Relaxed structures from a DFT study of an ordered monolayer of C6H6O (R-OH → RO* + H*, R = phenyl, H* on a surface anion) on bare α-Al2O3(0001)

They can include metastable forms, forms that only their symmetry keeps from distorting, and reference structures, such as a clean host or a free molecule. Many lattices were held, and may come from another functional. Learned potentials proposed many of the starting structures, and made any amorphous part.

A slab (16 Al, 12 C, 12 H and 26 O atoms), relaxed in rev-vdW-DF2 with the first 10 atoms held:
66
Lattice="2.6948 7.7793 0 -4.4914 1.5559 0 0 0 30" pbc="T T F"
Al -4.49 1.556 1
Al -0.897 4.668 1
O -1.574 0.59 1.137
O -3.192 2.625 1.137
O -0.621 3.009 1.137
O -2.472 5.258 1.137
O 0.401 5.737 1.137
O -1.519 7.677 1.137
Al -3.592 4.149 2.002
Al 0.001 7.261 2.002
Al -1.795 2.077 2.298
Al -2.692 6.742 2.299
O -0.221 1.618 3.301
O -2.195 3.661 3.293
O 0.614 4.045 3.294
O -1.111 6.295 3.3
O 1.4 6.788 3.302
O -0.274 8.715 3.318
Al -0.003 0.002 4.178
Al -0.896 4.664 4.188
Al 0.898 2.594 4.624
Al 0.005 7.269 4.649
O -3.394 2.53 5.514
O -0.609 3.211 5.506
O -2.261 5.135 5.453
O 0.243 5.639 5.498
O -1.545 7.9 5.504
O -1.381 0.484 5.574
Al -2.678 6.66 6.386
Al -1.825 2.133 6.477
Al -4.44 1.556 6.762
Al -0.857 4.684 6.82
O -2.016 3.585 7.648
O 0.687 4.277 7.638
O -1.291 6.27 7.606
O -2.938 1.125 7.657
O -0.326 1.583 7.757
O 1.557 6.752 7.83
Al -3.434 4.289 8.379
Al -0.119 7.308 8.365
H -0.824 1.475 8.601
H 1.904 6.198 8.567
O 0.656 2.485 10.024
O -0.117 7.169 10.05
H -1.579 5.1 11.001
H -3.822 1.588 11.146
C 0.876 2.874 11.311
C 0.035 7.554 11.347
C -2.392 4.969 11.723
H 1.218 5.818 11.826
C -0.56 8.726 11.826
H -1.102 2.269 11.903
C -0.154 2.691 12.24
C 0.767 6.734 12.211
C -2.209 5.31 13.065
C -3.126 1.28 13.176
H -1.251 5.723 13.38
H -3.594 2.195 13.54
C 0.038 3.039 13.574
C 0.893 7.081 13.555
C -3.232 5.123 13.995
C 0.289 8.239 14.046
H 1.472 6.432 14.216
H -0.781 2.897 14.283
H -3.075 5.394 15.043
H 0.386 8.509 15.101

A slab (16 Al, 12 C, 12 H and 26 O atoms), relaxed in rev-vdW-DF2 with the first 10 atoms held:
66
Lattice="2.6948 7.7793 0 -4.4914 1.5559 0 0 0 30" pbc="T T F"
Al -4.49 1.556 1
Al -0.897 4.668 1
O -1.574 0.59 1.137
O -3.192 2.625 1.137
O -0.621 3.009 1.137
O -2.472 5.258 1.137
O 0.401 5.737 1.137
O -1.519 7.677 1.137
Al -3.592 4.149 2.002
Al 0.001 7.261 2.002
Al -1.796 2.074 2.298
Al -2.693 6.742 2.299
O -0.217 1.626 3.3
O -2.192 3.66 3.311
O 0.611 4.039 3.297
O -1.113 6.288 3.297
O 1.398 6.781 3.302
O -0.278 8.718 3.299
Al -4.488 1.56 4.182
Al -0.898 4.669 4.181
Al 0.889 2.593 4.634
Al 0.018 7.252 4.641
O -1.378 0.502 5.508
O -3.416 2.527 5.527
O -2.303 5.151 5.493
O 0.225 5.586 5.497
O -1.513 7.892 5.465
O -0.607 3.206 5.558
Al -1.86 2.077 6.443
Al -2.648 6.765 6.428
Al -0.936 4.664 6.772
Al -1.799 9.262 6.794
O -2.024 3.526 7.645
O -1.303 6.191 7.618
O 1.496 6.644 7.611
O -2.94 1.095 7.653
O -0.353 1.516 7.808
O 0.626 4.191 7.821
Al -0.054 7.234 8.294
Al -3.435 4.064 8.465
H -0.954 1.398 8.581
H 0.79 4.826 8.561
O 0.055 6.966 9.98
O 0.746 2.47 10.121
H -3.692 1.387 11.053
H -1.458 5.003 11.105
C 0.183 7.364 11.27
C -3.492 4.328 11.427
C -0.421 8.539 11.74
C -2.256 4.839 11.837
H 1.377 5.646 11.779
H -0.973 2.153 12.019
C 0.907 6.557 12.155
C -0.018 2.558 12.358
C -3.004 1.101 13.089
C -2.053 5.134 13.186
H -3.484 2.013 13.445
H -1.089 5.535 13.499
C 1.017 6.911 13.498
C 0.195 2.858 13.702
C 0.403 8.07 13.975
C -3.067 4.924 14.122
H 1.593 6.269 14.168
H -0.615 2.694 14.416
H 0.483 8.347 15.029
H -2.898 5.164 15.175

A slab (16 Al, 12 C, 12 H and 26 O atoms), relaxed in rev-vdW-DF2 with the first 10 atoms held:
66
Lattice="2.6948 7.7793 0 -4.4914 1.5559 0 0 0 30" pbc="T T F"
Al -4.49 1.556 1
Al -0.897 4.668 1
O -1.574 0.59 1.137
O -3.192 2.625 1.137
O -0.621 3.009 1.137
O -2.472 5.258 1.137
O 0.401 5.737 1.137
O -1.519 7.677 1.137
Al -3.592 4.149 2.002
Al 0.001 7.261 2.002
Al -1.796 2.072 2.302
Al -2.693 6.743 2.297
O -0.217 1.626 3.298
O -2.195 3.669 3.307
O 0.621 4.045 3.305
O -1.115 6.284 3.296
O 1.399 6.773 3.306
O -0.285 8.71 3.292
Al -4.487 1.564 4.196
Al -0.896 4.663 4.162
Al 0.012 7.274 4.628
Al -3.598 4.125 4.651
O -3.366 2.496 5.497
O -0.617 3.219 5.522
O -2.311 5.181 5.526
O 0.169 5.62 5.526
O -1.513 7.864 5.487
O 1.317 8.253 5.496
Al 1.772 5.243 6.372
Al -1.796 2.04 6.549
Al -0.954 4.606 6.737
Al -1.783 9.31 6.802
O 1.55 6.598 7.617
O -2.965 1.095 7.666
O -0.394 1.484 7.699
O -2.051 3.562 7.657
O 0.629 4.172 7.734
O -1.219 6.171 7.776
Al -3.584 3.946 8.394
Al 0.158 7.355 8.361
H 0.643 4.688 8.576
H -1.662 5.963 8.633
O -3.433 4.494 10.001
O -0.017 6.919 10.011
H -3.716 1.384 11.035
C 0.121 7.344 11.301
C -3.394 4.503 11.36
H -1.347 5.168 11.393
H -0.943 2.28 11.618
C -0.469 8.534 11.741
H 1.274 5.609 11.848
C -2.223 4.927 11.998
C -0.029 2.613 12.117
C 0.809 6.53 12.205
C -3.084 1.103 13.089
H -3.557 2.026 13.426
C -2.189 5.05 13.386
C 0.016 2.739 13.506
C 0.885 6.887 13.55
H -1.27 5.394 13.863
C 0.276 8.06 14
H -0.875 2.496 14.085
C -3.317 4.74 14.147
H 1.429 6.239 14.24
H 0.325 8.339 15.056
H -3.295 4.844 15.235

A slab (24 Al, 12 C, 12 H and 38 O atoms), relaxed in rev-vdW-DF2 with the first 15 atoms held:
86
Lattice="2.6948 7.7793 0 -5.3896 6.2234 0 0 0 30" pbc="T T F"
Al -0.897 4.668 1
Al -5.389 6.224 1
Al -1.796 9.335 1
O -0.621 3.009 1.137
O -2.472 5.258 1.137
O 0.401 5.737 1.137
O -4.091 7.293 1.137
O -1.519 7.677 1.137
O 1.121 8.369 1.137
O -3.37 9.925 1.137
O -0.498 10.404 1.137
O -2.417 12.344 1.137
Al 0.899 2.594 2.002
Al -3.592 4.149 2.002
Al 0.001 7.261 2.002
Al -1.794 2.071 2.301
Al 1.794 5.188 2.301
Al -2.693 6.748 2.301
O -0.227 1.627 3.3
O -2.188 3.685 3.298
O 0.619 4.047 3.29
O -3.881 5.598 3.301
O -1.129 6.282 3.326
O 1.411 6.783 3.314
O -3.098 8.33 3.28
O -0.286 8.731 3.327
O -2 10.949 3.301
Al 0.004 0.024 4.213
Al -0.866 4.654 4.204
Al -1.837 9.309 4.213
Al -3.585 4.153 4.512
Al 0.886 2.593 4.66
Al -0.013 7.278 4.666
O -0.648 3.251 5.498
O 0.22 5.639 5.493
O -4.269 7.19 5.484
O -1.526 7.934 5.509
O 1.327 8.236 5.534
O -3.177 9.823 5.463
O -2.389 5.104 5.643
O -0.648 10.437 5.619
O -2.357 12.515 5.575
Al -1.75 2.044 6.531
Al -3.619 11.329 6.478
Al -2.701 6.833 6.628
Al 0.022 0.124 6.84
Al -0.83 4.747 6.837
Al -1.806 9.341 6.889
Al -3.637 4.217 7.083
O -1.249 6.275 7.648
O -2.205 10.936 7.64
O -0.362 1.642 7.657
O -2.053 3.63 7.725
O 0.645 4.242 7.653
O -3.887 5.828 7.674
O -2.96 8.287 7.723
O -0.243 8.92 7.656
O 1.546 6.722 7.768
Al 0.911 2.648 8.388
Al -0.106 7.347 8.414
H 2.01 6.32 8.543
H -1.952 3.427 8.717
H 0.993 9.657 9.834
O 0.78 2.75 10.125
O 0.291 7.251 10.087
H -2.31 7.722 10.411
C -1.61 2.774 10.453
C -0.316 3.257 10.746
H -1.032 10.686 10.865
C -2.737 3.317 11.09
C -0.31 7.654 11.238
C -1.69 7.887 11.297
C -0.175 4.268 11.711
H 0.825 4.647 11.937
C -2.587 4.332 12.031
C -1.301 4.785 12.349
H 1.556 7.671 12.314
C 0.478 7.842 12.382
H -3.46 4.76 12.528
C -2.276 8.31 12.49
H -3.353 8.492 12.513
H -1.175 5.574 13.094
C -0.117 8.261 13.571
C -1.495 8.497 13.633
H 0.505 8.416 14.456
H -1.955 8.831 14.565

A slab (24 Al, 12 C, 12 H and 38 O atoms), relaxed in rev-vdW-DF2 with the first 15 atoms held:
86
Lattice="2.6948 7.7793 0 -5.3896 6.2234 0 0 0 30" pbc="T T F"
Al -0.897 4.668 1
Al -5.389 6.224 1
Al -1.796 9.335 1
O -0.621 3.009 1.137
O -2.472 5.258 1.137
O 0.401 5.737 1.137
O -4.091 7.293 1.137
O -1.519 7.677 1.137
O 1.121 8.369 1.137
O -3.37 9.925 1.137
O -0.498 10.404 1.137
O -2.417 12.344 1.137
Al 0.899 2.594 2.002
Al -3.592 4.149 2.002
Al 0.001 7.261 2.002
Al -1.793 2.074 2.302
Al 1.797 5.188 2.298
Al -2.694 6.742 2.301
O -0.214 1.624 3.295
O -2.195 3.662 3.299
O 0.624 4.046 3.307
O -3.873 5.6 3.294
O -1.117 6.294 3.297
O 1.4 6.784 3.291
O -3.092 8.341 3.302
O -0.288 8.718 3.308
O -2.013 10.951 3.304
Al 0.001 0.002 4.184
Al -0.897 4.663 4.188
Al -1.804 9.336 4.182
Al 0.889 2.596 4.649
Al -3.583 4.137 4.63
Al 0.007 7.281 4.63
O -0.622 3.231 5.511
O -2.268 5.132 5.482
O 0.203 5.642 5.477
O -4.247 7.189 5.491
O -1.545 7.889 5.517
O 1.313 8.276 5.493
O -2.406 12.546 5.478
O -3.167 9.813 5.555
O -0.685 10.306 5.554
Al 1.76 5.228 6.389
Al -2.685 6.669 6.39
Al -1.777 2.08 6.546
Al -0.875 4.683 6.811
Al -5.356 6.236 6.787
Al -1.749 9.322 6.771
O -0.377 1.536 7.648
O 0.691 4.259 7.642
O -3.806 5.815 7.619
O 1.609 6.643 7.601
O -1.987 3.587 7.732
O -1.278 6.271 7.678
O -0.285 8.876 7.706
O -2.989 8.32 7.833
O -2.111 10.903 7.769
Al 0.099 7.239 8.179
Al -3.454 4.273 8.346
Al 0.694 2.677 8.366
H -2.575 7.737 8.507
H -2.788 10.828 8.484
O 0.851 2.695 10.093
O -1.129 12.057 10.095
H -4.519 6.785 10.211
H 1.204 9.163 10.224
C 1.424 8.105 10.341
C -2.657 13.879 10.337
C 0.349 7.184 10.409
C -2.371 12.507 10.382
C 0.656 5.821 10.635
H -0.671 7.551 10.593
C -3.419 11.603 10.639
H -0.156 5.113 10.794
H -3.178 10.551 10.784
H -1.568 3.445 10.951
C 0.432 2.714 11.375
C -0.864 3.133 11.728
H -3.069 8.202 12.111
C -4.074 8.532 12.388
C -1.26 3.139 13.065
H -2.272 3.465 13.316
C -4.48 8.543 13.723
C -0.378 2.733 14.07
H -3.781 8.22 14.498
H -0.693 2.738 15.115

A slab (24 Al, 12 C, 12 H and 38 O atoms), relaxed in rev-vdW-DF2 with the first 15 atoms held:
86
Lattice="1.7966 12.4468 0 -4.4914 1.5559 0 0 0 30" pbc="T T F"
Al -4.49 1.556 1
Al -0.897 4.668 1
Al -1.796 9.335 1
O -1.574 0.59 1.137
O -3.192 2.625 1.137
O -0.621 3.009 1.137
O -2.472 5.258 1.137
O 0.401 5.737 1.137
O -1.519 7.677 1.137
O 1.121 8.369 1.137
O -0.498 10.404 1.137
O -2.417 12.344 1.137
Al -3.592 4.149 2.002
Al 0.001 7.261 2.002
Al -0.897 11.929 2.002
Al -1.786 2.087 2.309
Al -2.701 6.738 2.302
Al 0.899 9.847 2.293
O -0.237 1.601 3.324
O -2.213 3.672 3.3
O -3.896 5.604 3.304
O -1.122 6.301 3.291
O -3.103 8.334 3.283
O -0.289 8.739 3.308
O -1.989 10.952 3.294
O 0.548 11.451 3.327
O -1.158 13.366 3.315
Al -4.433 1.568 4.234
Al -0.926 4.676 4.208
Al -1.828 9.306 4.197
Al -0.863 11.909 4.517
Al -0.019 7.261 4.637
Al -3.611 4.184 4.682
O -3.163 9.809 5.439
O -3.405 2.525 5.509
O -0.667 3.23 5.503
O -2.284 5.21 5.505
O 0.17 5.659 5.516
O -1.527 7.902 5.499
O -0.625 10.393 5.577
O -2.319 12.505 5.583
O 0.335 12.83 5.681
Al -2.77 6.777 6.47
Al 0.928 9.736 6.476
Al -1.788 2.191 6.672
Al -0.889 4.674 6.828
Al -4.43 1.702 6.897
Al -1.778 9.275 6.859
Al -0.922 11.979 7.102
O -3.833 5.803 7.623
O -0.219 8.872 7.603
O -2.159 10.869 7.615
O -2.957 1.147 7.699
O -0.371 1.63 7.724
O -2.079 3.671 7.688
O -2.946 8.216 7.658
O 0.666 11.356 7.729
O -1.224 6.255 7.856
Al -3.607 4.225 8.399
Al 0.159 7.378 8.431
H -1.813 6.094 8.632
H 0.744 11.027 8.664
H -2.737 11.12 9.886
O -3.364 4.448 10.086
O 0.032 7.563 10.143
H -1.328 1.927 10.447
C 0.907 9.781 10.543
C -0.04 8.765 10.786
H 1.568 11.781 11.04
C 0.383 3.011 11.213
C 0.814 11.006 11.215
C -0.896 2.438 11.314
C -1.057 8.986 11.725
H -1.789 8.195 11.908
C -0.21 11.227 12.14
H -2.562 5.669 12.222
C -3.567 5.248 12.312
C -1.132 10.208 12.395
C -1.613 2.547 12.505
H -2.621 2.127 12.567
H -0.275 12.182 12.665
H -1.937 10.372 13.116
C 0.198 3.792 13.497
C -1.071 3.216 13.606
H -3.858 5.878 14.349
H -1.644 3.305 14.53

A slab (16 Al, 6 C, 6 H and 25 O atoms), relaxed in rev-vdW-DF2 with the first 10 atoms held:
53
Lattice="2.6948 7.7793 0 -4.4914 1.5559 0 0 0 30" pbc="T T F"
Al -4.49 1.556 1
Al -0.897 4.668 1
O -1.574 0.59 1.137
O -3.192 2.625 1.137
O -0.621 3.009 1.137
O -2.472 5.258 1.137
O 0.401 5.737 1.137
O -1.519 7.677 1.137
Al -3.592 4.149 2.002
Al 0.001 7.261 2.002
Al -1.794 2.075 2.303
Al 1.796 5.187 2.299
O -0.211 1.622 3.31
O -2.195 3.671 3.299
O 0.616 4.042 3.306
O -1.121 6.29 3.292
O 1.402 6.782 3.289
O -0.279 8.717 3.298
Al -0.902 4.671 4.178
Al -1.792 9.325 4.193
Al 0.004 7.259 4.621
Al 0.893 2.603 4.65
O -1.369 0.481 5.478
O -3.353 2.534 5.539
O -0.661 3.225 5.513
O -2.285 5.141 5.536
O 0.224 5.636 5.472
O -1.496 7.902 5.502
Al -1.778 2.007 6.409
Al 1.806 5.218 6.497
Al -4.455 1.592 6.825
Al -0.879 4.723 6.754
O 0.623 4.252 7.581
O 1.575 6.715 7.632
O -2.932 1.146 7.716
O -0.392 1.612 7.668
O -1.286 6.223 7.682
O -2.072 3.628 7.891
Al 0.021 7.251 8.141
Al 0.775 2.721 8.346
H -1.671 3.038 8.569
H 1.781 5.256 9.465
O 0.405 3.061 10.058
C 0.915 5.423 10.1
H 1.255 7.558 10.256
C 0.139 4.317 10.498
C 0.557 6.732 10.473
C -0.534 6.948 11.339
C -0.936 4.549 11.373
H -1.537 3.699 11.706
H -0.8 7.959 11.656
C -1.254 5.845 11.795
H -2.1 5.991 12.47

A slab (16 Al, 6 C, 6 H and 25 O atoms), relaxed in rev-vdW-DF2 with the first 10 atoms held:
53
Lattice="2.6948 7.7793 0 -4.4914 1.5559 0 0 0 30" pbc="T T F"
Al -4.49 1.556 1
Al -0.897 4.668 1
O -1.574 0.59 1.137
O -3.192 2.625 1.137
O -0.621 3.009 1.137
O -2.472 5.258 1.137
O 0.401 5.737 1.137
O -1.519 7.677 1.137
Al -3.592 4.149 2.002
Al 0.001 7.261 2.002
Al -1.792 2.084 2.301
Al 1.794 5.179 2.302
O -0.237 1.62 3.317
O -2.209 3.674 3.281
O 0.599 4.074 3.317
O -1.092 6.284 3.303
O 1.436 6.783 3.318
O -0.272 8.702 3.299
Al -4.45 1.569 4.228
Al -0.947 4.647 4.227
Al 0.027 7.255 4.519
Al 0.877 2.618 4.673
O -3.379 2.525 5.469
O -0.633 3.281 5.513
O -2.281 5.174 5.472
O 0.271 5.777 5.645
O -1.428 7.847 5.579
O 1.26 8.192 5.613
Al -1.783 2.185 6.641
Al -2.689 6.633 6.56
Al -4.417 1.709 6.849
Al -0.904 4.651 6.947
Al -0.028 7.302 7.087
O -2.941 1.147 7.641
O -0.353 1.647 7.64
O -2.111 3.628 7.709
O 0.647 4.243 7.712
O -1.278 6.251 7.672
O 1.577 6.745 7.726
Al 0.872 2.64 8.447
H 1.721 6.628 8.701
H -3.446 1.462 9.8
O 0.679 2.501 10.171
C -4.278 1.707 10.462
C -0.034 1.505 10.766
H -2.128 7.424 10.819
C 2.134 6.918 11.038
C -1.025 1.816 11.707
H -1.217 2.865 11.944
C 1.125 7.237 11.955
C -1.777 0.796 12.297
H 0.522 6.447 12.409
H -2.559 1.059 13.013

A slab (16 Al, 6 C, 6 H and 25 O atoms), relaxed in rev-vdW-DF2 with the first 10 atoms held:
53
Lattice="2.6948 7.7793 0 -4.4914 1.5559 0 0 0 30" pbc="T T F"
Al -4.49 1.556 1
Al -0.897 4.668 1
O -1.574 0.59 1.137
O -3.192 2.625 1.137
O -0.621 3.009 1.137
O -2.472 5.258 1.137
O 0.401 5.737 1.137
O -1.519 7.677 1.137
Al -3.592 4.149 2.002
Al 0.001 7.261 2.002
Al -1.791 2.084 2.302
Al 1.794 5.179 2.302
O -0.238 1.618 3.319
O -2.211 3.674 3.281
O 0.598 4.073 3.315
O -1.094 6.284 3.303
O 1.436 6.783 3.32
O -0.272 8.701 3.299
Al -4.449 1.566 4.226
Al -0.947 4.648 4.227
Al 0.026 7.253 4.522
Al 0.875 2.619 4.673
O -3.379 2.523 5.467
O -0.636 3.284 5.509
O -2.284 5.176 5.47
O 0.268 5.771 5.64
O -1.428 7.851 5.58
O 1.252 8.191 5.62
Al -1.789 2.19 6.637
Al -2.691 6.634 6.558
Al -4.418 1.711 6.848
Al -0.904 4.654 6.943
Al -0.028 7.312 7.099
O -0.35 1.659 7.618
O -2.947 1.156 7.663
O -2.113 3.633 7.704
O 0.644 4.249 7.717
O -1.277 6.254 7.668
O 1.581 6.742 7.721
Al 0.869 2.645 8.443
H 1.752 6.603 8.69
H -1.493 1.023 9.724
O 0.709 2.453 10.165
C -0.774 0.554 10.399
C 0.398 1.259 10.744
H 0.735 6.549 10.694
C 1.667 7.071 10.944
C -3.246 2.271 11.72
C -1.943 8.063 11.875
H -2.35 2.828 12.005
H -2.141 7.074 12.294
C -0.829 8.801 12.28
H -0.142 8.387 13.021
